Relaxed structures from a DFT study of Mn on Ga's site at the P core of the 30° Shockley partial in GaP (F-43m)

They can include metastable forms and reference structures, such as a clean host or a free molecule. Learned potentials proposed many of the starting structures, and made any amorphous part.

The defect in the dipole's cell (Ga287MnP288, charge +2, net moment 4 μB), relaxed in r2SCAN:
576
Lattice="20.6184 -18.908 0.9328 19.5518 18.908 -0.8187 0 0 15.4207" pbc="T T T"
P 12.015 9.037 -0.337
Ga 27.619 9.833 -0.279
P 16.534 5.895 -0.171
Ga 25.432 6.682 -0.189
P 18.736 9.03 -0.157
P 25.409 9.034 -0.2
Ga 14.258 9.817 -0.225
Ga 20.961 9.808 -0.151
P 14.282 12.188 -0.207
P 21.069 2.741 -0.057
Ga 16.599 3.539 -0.105
Ga 23.278 3.534 -0.079
P 23.221 5.889 -0.138
Ga 18.763 6.672 -0.139
P 20.96 12.166 -0.122
Ga 23.18 12.941 -0.15
Ga 16.525 12.965 -0.134
P 16.585 15.331 -0.057
P 23.192 15.294 -0.08
Ga 14.627 0.4 0.048
Ga 18.829 16.129 -0.028
P 12.469 -0.435 0.117
Ga 21.181 0.384 0.058
Ga 12.491 -2.799 0.262
Ga 25.826 -2.759 0.25
P 28.166 -6.685 0.4
Ga 10.31 -6.045 0.443
P 10.339 -3.728 0.438
P 30.421 -3.466 0.408
Ga 30.404 -5.864 0.492
P 8.068 -6.736 0.562
Ga 5.849 -2.855 0.643
Ga 32.691 -2.741 0.804
P 5.957 -0.516 0.827
P 39.622 -0.409 1.049
Ga 3.811 0.387 0.958
Ga 37.424 0.404 1.097
P 32.9 -0.376 1.169
P 4.084 2.741 1.174
Ga 6.366 3.476 1.281
Ga 33.193 3.637 1.425
P 6.403 5.859 1.353
P 9.179 -0.547 1.479
P 33.207 5.974 1.467
Ga 8.648 6.646 1.514
P 10.989 2.709 1.639
P 30.974 2.917 1.626
Ga 28.752 6.741 1.616
P 28.744 9.081 1.63
Ga 10.894 9.843 1.566
Ga 13.217 3.532 1.738
P 13.166 5.893 1.665
P 26.556 5.911 1.732
Ga 15.403 6.676 1.741
P 15.385 9.04 1.716
Ga 24.297 9.814 1.737
P 17.725 2.747 1.847
Ga 26.594 3.557 1.793
P 19.884 5.888 1.797
Ga 22.104 6.673 1.79
P 22.078 9.03 1.774
Ga 17.62 9.818 1.768
P 17.633 12.181 1.796
P 24.293 12.169 1.762
Ga 19.864 12.965 1.815
P 24.4 2.747 1.854
Ga 19.946 3.531 1.859
P 19.909 15.327 1.892
Ga 22.137 16.124 1.879
P 15.649 -0.397 2.03
P 22.325 -0.407 1.989
P 28.923 -0.397 1.973
Ga 11.283 0.381 1.959
Ga 17.862 0.393 1.996
Ga 24.528 0.391 1.965
Ga 30.976 0.64 2.015
P 18.014 -16.139 2.109
Ga 20.246 -15.344 2.086
P 20.235 -3.545 2.112
Ga 15.776 -2.755 2.128
Ga 22.457 -2.765 2.121
P 20.301 -12.984 2.164
Ga 15.877 -12.167 2.214
Ga 22.537 -12.203 2.183
P 15.872 -9.816 2.238
P 22.554 -9.84 2.208
Ga 18.095 -9.038 2.201
P 18.069 -6.682 2.185
P 24.781 -6.697 2.23
Ga 20.293 -5.903 2.176
P 13.569 -3.554 2.209
P 26.978 -3.542 2.216
Ga 24.791 -9.064 2.257
Ga 13.612 -5.912 2.253
Ga 27.016 -5.912 2.301
Ga 9.163 -2.839 2.268
Ga 29.214 -2.747 2.273
P 29.28 -9.878 2.402
Ga 11.418 -9.061 2.363
P 11.402 -6.714 2.388
P 31.531 -6.68 2.452
Ga 6.956 -5.957 2.506
P 6.963 -3.605 2.546
Ga 33.783 -5.928 2.645
Mn 7.239 0.38 2.622
P 33.835 -3.557 2.718
Ga 36.102 -2.783 2.812
P 2.72 -0.416 2.866
Ga 0.527 0.403 2.904
P 36.322 -0.418 3.01
Ga 34.152 0.403 3.073
P 7.558 2.673 3.245
P 34.261 2.775 3.307
Ga 32.101 6.739 3.416
Ga 9.8 3.466 3.506
P 9.791 5.849 3.473
P 29.863 6.024 3.54
P 12.02 9.045 3.52
Ga 29.857 3.707 3.554
Ga 12.025 6.667 3.57
Ga 14.261 9.824 3.633
Ga 27.629 9.841 3.575
P 14.352 2.744 3.707
P 27.713 2.772 3.716
P 16.529 5.889 3.685
P 23.228 5.893 3.716
Ga 18.76 6.672 3.717
Ga 25.439 6.69 3.665
P 18.739 9.033 3.698
P 25.416 9.044 3.655
Ga 20.967 9.819 3.704
P 14.278 12.194 3.653
P 20.976 12.182 3.732
Ga 16.521 12.967 3.726
Ga 23.201 12.972 3.704
P 21.076 2.743 3.797
Ga 16.588 3.529 3.754
Ga 23.283 3.536 3.775
P 16.572 15.331 3.808
P 23.249 15.337 3.774
Ga 18.812 16.129 3.832
P 19.007 -0.402 3.917
P 25.613 -0.411 3.928
Ga 14.462 0.393 3.922
Ga 21.212 0.388 3.907
Ga 27.787 0.406 3.88
P 21.337 -16.141 4.009
Ga 23.584 -15.353 4.031
Ga 19.115 -2.759 4.029
P 12.211 -0.411 4.011
Ga 16.926 -15.333 4.054
P 16.969 -12.974 4.126
P 23.647 -12.991 4.112
Ga 19.195 -12.189 4.098
P 19.204 -9.829 4.126
Ga 21.433 -9.05 4.131
P 21.414 -6.69 4.112
Ga 16.956 -5.902 4.113
Ga 23.645 -5.916 4.142
P 23.591 -3.554 4.071
P 16.901 -3.546 4.052
Ga 12.43 -2.763 4.12
Ga 25.816 -2.766 4.11
Ga 25.891 -12.216 4.185
P 25.918 -9.846 4.198
Ga 14.763 -9.041 4.177
P 14.739 -6.69 4.165
P 12.547 -9.833 4.258
Ga 28.16 -9.063 4.303
P 28.168 -6.681 4.254
Ga 10.253 -5.88 4.296
Ga 30.408 -5.867 4.346
P 10.204 -3.485 4.29
P 30.433 -3.471 4.261
P 8.06 -6.715 4.419
Ga 5.915 -2.749 4.508
Ga 32.714 -2.766 4.643
P 6.118 -0.364 4.612
Ga 3.888 0.403 4.783
P 39.572 -0.409 4.921
P 33.014 -0.41 4.985
Ga 37.382 0.407 4.977
Ga 30.964 0.637 4.951
P 4.093 2.765 5.018
Ga 6.361 3.544 5.094
P 6.397 5.906 5.188
Ga 33.205 3.633 5.257
P 33.211 5.971 5.322
P 30.99 2.901 5.429
Ga 8.65 6.659 5.361
Ga 10.896 9.849 5.422
P 10.956 2.683 5.519
P 13.156 5.877 5.526
Ga 28.75 6.745 5.491
P 28.744 9.085 5.49
Ga 13.202 3.509 5.608
Ga 26.591 3.56 5.635
P 26.554 5.914 5.588
Ga 15.396 6.667 5.598
Ga 22.105 6.673 5.642
P 15.384 9.033 5.57
P 22.077 9.03 5.628
Ga 17.62 9.814 5.622
Ga 24.295 9.814 5.591
P 17.636 12.178 5.649
P 24.286 12.169 5.62
P 17.73 2.747 5.698
P 24.398 2.747 5.712
Ga 19.949 3.531 5.711
P 19.886 5.889 5.651
Ga 19.867 12.967 5.667
P 19.915 15.329 5.739
Ga 22.142 16.135 5.719
P 15.666 -0.403 5.822
P 29.028 -0.366 5.787
Ga 17.872 0.392 5.814
Ga 24.514 0.391 5.844
Ga 20.235 -15.338 5.944
P 22.314 -0.408 5.86
P 18.003 -16.137 5.969
P 20.297 -12.979 6.02
Ga 22.531 -12.194 6.037
P 18.069 -6.682 6.044
Ga 20.293 -5.904 6.034
P 13.57 -3.561 6.026
P 20.234 -3.546 5.972
Ga 15.776 -2.76 5.965
Ga 22.455 -2.766 5.98
Ga 11.168 0.369 6.024
Ga 15.88 -12.167 6.068
P 15.873 -9.816 6.097
P 22.553 -9.833 6.062
Ga 24.791 -9.057 6.113
Ga 18.096 -9.039 6.059
P 24.785 -6.69 6.085
Ga 13.616 -5.917 6.091
P 26.991 -3.531 6.069
Ga 29.228 -2.721 6.115
Ga 11.418 -9.063 6.182
P 11.403 -6.716 6.172
Ga 27.022 -5.903 6.156
P 29.282 -9.868 6.256
P 31.53 -6.675 6.31
Ga 9.152 -2.872 6.349
Ga 6.943 -5.952 6.361
P 6.939 -3.599 6.427
Ga 33.78 -5.919 6.507
P 33.824 -3.545 6.589
Ga 36.087 -2.771 6.676
P 2.727 -0.403 6.673
Ga 0.536 0.408 6.728
Ga 7.052 0.42 6.67
P 36.25 -0.4 6.89
P 9.139 -0.583 7.037
Ga 34.058 0.449 6.978
P 7.463 2.737 7.043
P 34.24 2.8 7.172
P 9.769 5.845 7.328
Ga 32.095 6.745 7.268
Ga 9.76 3.462 7.359
Ga 29.873 3.615 7.395
P 29.879 5.962 7.388
Ga 12.012 6.661 7.424
P 12.016 9.04 7.374
Ga 27.616 9.838 7.426
P 16.536 5.896 7.54
Ga 25.432 6.682 7.521
P 25.409 9.035 7.509
Ga 14.259 9.818 7.486
P 14.283 12.189 7.504
P 14.379 2.742 7.562
P 27.707 2.78 7.566
Ga 16.601 3.539 7.607
Ga 23.278 3.534 7.631
P 23.221 5.89 7.572
Ga 18.765 6.675 7.572
P 18.739 9.034 7.554
Ga 20.965 9.816 7.56
P 20.966 12.175 7.588
Ga 16.526 12.967 7.577
Ga 23.186 12.96 7.561
P 23.206 15.319 7.63
Ga 27.872 0.438 7.693
P 21.069 2.741 7.653
P 16.583 15.332 7.654
Ga 18.827 16.132 7.684
P 12.466 -0.441 7.83
P 18.969 -0.401 7.775
P 25.676 -0.4 7.77
Ga 14.624 0.396 7.757
Ga 21.181 0.384 7.767
P 21.339 -16.137 7.857
Ga 16.918 -15.331 7.914
Ga 23.582 -15.34 7.875
P 16.885 -3.542 7.907
P 23.599 -3.548 7.925
Ga 19.102 -2.758 7.884
P 16.967 -12.973 7.983
P 23.645 -12.981 7.963
Ga 19.194 -12.189 7.956
Ga 25.891 -12.21 8.039
P 19.206 -9.829 7.983
Ga 14.753 -9.039 8.032
Ga 21.436 -9.049 7.988
P 14.725 -6.685 8.021
P 21.419 -6.688 7.968
Ga 16.945 -5.9 7.969
Ga 23.65 -5.911 7.997
Ga 12.49 -2.805 7.971
Ga 25.827 -2.759 7.961
P 12.529 -9.813 8.11
P 25.917 -9.841 8.055
P 28.167 -6.679 8.111
Ga 10.312 -6.051 8.144
P 10.34 -3.737 8.139
P 30.422 -3.463 8.119
Ga 28.16 -9.061 8.159
Ga 30.405 -5.86 8.203
P 8.065 -6.728 8.264
Ga 5.857 -2.785 8.381
Ga 32.692 -2.739 8.515
P 5.894 -0.41 8.529
Ga 3.748 0.425 8.648
P 39.612 -0.406 8.767
Ga 37.416 0.405 8.812
P 32.903 -0.375 8.882
P 4.057 2.772 8.876
Ga 6.329 3.539 8.955
P 6.386 5.901 9.048
Ga 33.194 3.637 9.136
P 33.208 5.975 9.178
Ga 8.641 6.654 9.222
P 9.205 -0.597 9.305
P 10.989 2.697 9.341
P 30.975 2.917 9.337
Ga 28.752 6.739 9.322
P 28.744 9.079 9.333
Ga 10.894 9.845 9.277
Ga 13.217 3.528 9.448
P 13.164 5.89 9.375
P 26.556 5.91 9.44
P 15.385 9.039 9.427
Ga 24.296 9.814 9.446
Ga 26.594 3.556 9.502
P 19.885 5.888 9.508
Ga 15.401 6.675 9.452
Ga 22.104 6.673 9.5
P 22.078 9.03 9.484
Ga 17.62 9.818 9.478
P 17.633 12.182 9.506
P 24.292 12.169 9.469
Ga 19.865 12.967 9.525
P 17.727 2.746 9.557
P 24.4 2.746 9.563
Ga 19.948 3.531 9.569
P 19.912 15.329 9.602
Ga 22.14 16.127 9.586
P 15.656 -0.401 9.735
P 22.325 -0.408 9.699
P 28.924 -0.397 9.684
Ga 11.301 0.372 9.684
Ga 17.866 0.391 9.704
Ga 24.528 0.39 9.675
Ga 30.977 0.64 9.727
P 18.01 -16.138 9.82
Ga 20.24 -15.34 9.797
P 20.235 -3.546 9.821
Ga 15.779 -2.758 9.836
Ga 22.457 -2.766 9.831
P 20.299 -12.981 9.876
Ga 15.878 -12.167 9.925
Ga 22.533 -12.197 9.895
P 15.872 -9.816 9.949
P 22.552 -9.835 9.921
Ga 18.096 -9.039 9.912
P 18.069 -6.682 9.895
P 24.78 -6.693 9.943
Ga 20.293 -5.904 9.887
P 13.574 -3.561 9.915
P 26.978 -3.54 9.928
Ga 24.789 -9.059 9.971
Ga 13.615 -5.918 9.961
Ga 27.016 -5.91 10.013
Ga 9.185 -2.887 9.991
Ga 29.214 -2.746 9.984
P 29.279 -9.872 10.113
Ga 11.42 -9.068 10.069
P 11.406 -6.723 10.089
P 31.531 -6.678 10.162
Ga 6.954 -5.96 10.209
P 6.97 -3.61 10.252
Ga 7.208 0.39 10.333
Ga 33.783 -5.927 10.356
P 33.836 -3.557 10.429
Ga 36.102 -2.783 10.524
P 2.716 -0.412 10.574
Ga 0.524 0.404 10.621
P 36.324 -0.418 10.728
Ga 34.153 0.404 10.788
P 7.502 2.701 10.865
P 34.261 2.776 11.02
Ga 32.1 6.739 11.127
Ga 9.784 3.44 11.197
P 9.776 5.83 11.178
P 29.862 6.025 11.249
P 12.015 9.037 11.229
Ga 29.856 3.708 11.264
Ga 12.014 6.656 11.278
Ga 14.257 9.819 11.343
Ga 27.631 9.831 11.279
P 14.354 2.741 11.416
P 27.713 2.772 11.427
P 16.529 5.888 11.395
P 23.228 5.891 11.426
Ga 18.759 6.671 11.427
Ga 25.439 6.687 11.374
P 18.738 9.032 11.408
P 25.415 9.04 11.363
Ga 20.966 9.816 11.414
P 14.277 12.191 11.363
P 20.975 12.178 11.442
Ga 16.52 12.965 11.436
Ga 23.201 12.964 11.414
P 21.076 2.742 11.507
Ga 16.589 3.529 11.464
Ga 23.283 3.534 11.485
P 16.573 15.33 11.519
P 23.25 15.327 11.48
Ga 18.815 16.127 11.543
P 19.008 -0.403 11.627
P 25.612 -0.41 11.639
Ga 14.482 0.391 11.631
Ga 21.213 0.387 11.617
Ga 27.786 0.407 11.59
P 21.332 -16.139 11.72
Ga 23.575 -15.344 11.743
Ga 19.115 -2.76 11.74
P 12.244 -0.422 11.718
Ga 16.927 -15.332 11.768
P 16.969 -12.973 11.839
P 23.643 -12.985 11.826
Ga 19.196 -12.189 11.813
P 19.203 -9.829 11.839
Ga 21.434 -9.051 11.845
P 21.414 -6.69 11.825
Ga 16.955 -5.903 11.824
P 23.59 -3.554 11.783
P 16.902 -3.546 11.763
Ga 12.443 -2.775 11.829
Ga 25.816 -2.766 11.821
Ga 25.888 -12.212 11.9
P 25.917 -9.843 11.912
Ga 14.762 -9.042 11.888
P 14.738 -6.691 11.877
Ga 23.645 -5.917 11.856
P 12.546 -9.832 11.969
Ga 28.159 -9.062 12.015
P 28.168 -6.68 11.966
Ga 10.263 -5.908 12.004
P 10.227 -3.523 12
P 30.432 -3.471 11.972
P 8.064 -6.728 12.118
Ga 30.408 -5.867 12.057
Ga 5.928 -2.797 12.226
P 6.167 -0.432 12.326
Ga 32.713 -2.766 12.354
Ga 3.931 0.389 12.462
P 39.584 -0.411 12.642
P 33.012 -0.41 12.697
Ga 37.39 0.406 12.695
Ga 30.963 0.638 12.663
P 4.092 2.75 12.72
Ga 6.355 3.511 12.798
P 6.4 5.881 12.892
Ga 33.204 3.634 12.969
P 33.21 5.972 13.034
P 30.989 2.902 13.14
Ga 8.647 6.649 13.071
Ga 10.894 9.845 13.132
P 10.951 2.675 13.218
P 13.153 5.874 13.234
Ga 28.75 6.745 13.201
P 28.743 9.084 13.201
Ga 13.198 3.506 13.312
Ga 26.591 3.56 13.346
P 26.554 5.913 13.299
Ga 15.394 6.665 13.307
P 15.382 9.031 13.28
P 22.075 9.025 13.338
Ga 17.618 9.813 13.332
Ga 24.293 9.805 13.301
P 24.285 12.157 13.329
P 17.73 2.746 13.408
P 24.398 2.747 13.422
Ga 19.949 3.53 13.421
P 19.885 5.887 13.361
Ga 22.104 6.67 13.352
P 17.635 12.177 13.359
Ga 19.867 12.964 13.377
P 19.919 15.327 13.448
Ga 22.15 16.126 13.425
P 15.673 -0.404 13.536
P 29.026 -0.366 13.498
Ga 17.877 0.391 13.527
P 22.313 -0.408 13.572
Ga 24.513 0.391 13.555
P 18.006 -16.138 13.682
Ga 20.239 -15.341 13.66
P 20.299 -12.982 13.734
Ga 20.292 -5.904 13.746
P 13.575 -3.563 13.742
P 20.233 -3.545 13.684
Ga 15.78 -2.76 13.678
Ga 22.454 -2.765 13.691
Ga 11.194 0.362 13.708
Ga 15.878 -12.167 13.78
Ga 22.534 -12.199 13.755
P 15.871 -9.816 13.809
P 22.554 -9.837 13.778
Ga 24.793 -9.064 13.831
Ga 18.095 -9.038 13.771
P 18.067 -6.682 13.756
P 24.786 -6.695 13.799
Ga 13.617 -5.919 13.804
P 26.99 -3.532 13.78
Ga 29.227 -2.722 13.826
Ga 11.418 -9.065 13.898
P 11.404 -6.719 13.892
Ga 27.021 -5.905 13.868
P 29.281 -9.876 13.966
P 31.529 -6.678 14.02
Ga 9.164 -2.911 14.04
Ga 6.951 -5.99 14.069
P 6.956 -3.651 14.13
Ga 33.779 -5.921 14.217
P 33.824 -3.547 14.299
Ga 36.088 -2.772 14.386
P 2.783 -0.414 14.379
Ga 0.573 0.4 14.442
Ga 7.086 0.376 14.38
P 36.25 -0.402 14.601
P 9.178 -0.614 14.658
Ga 34.058 0.449 14.689
P 7.469 2.704 14.75
P 34.241 2.8 14.883
P 9.768 5.835 15.036
Ga 32.094 6.746 14.981
Ga 9.764 3.449 15.07
Ga 29.872 3.617 15.107
P 29.877 5.964 15.101
Ga 12.011 6.657 15.134
P 14.375 2.744 15.27
P 27.706 2.781 15.277
Ga 27.871 0.438 15.403
P 18.968 -0.4 15.489
P 25.675 -0.4 15.48
P 21.352 -16.144 15.57
Ga 23.601 -15.362 15.594
Ga 16.92 -15.332 15.626
P 16.885 -3.54 15.621
P 23.599 -3.548 15.636
Ga 19.102 -2.757 15.596
P 16.966 -12.973 15.694
P 23.654 -12.999 15.677
Ga 19.194 -12.189 15.668
P 19.206 -9.83 15.694
Ga 14.752 -9.038 15.744
Ga 21.435 -9.05 15.7
P 14.724 -6.683 15.735
P 21.418 -6.689 15.679
Ga 16.944 -5.898 15.681
Ga 23.649 -5.911 15.708
Ga 25.904 -12.243 15.757
P 25.923 -9.865 15.769
P 12.528 -9.812 15.825
Ga 28.16 -9.069 15.87
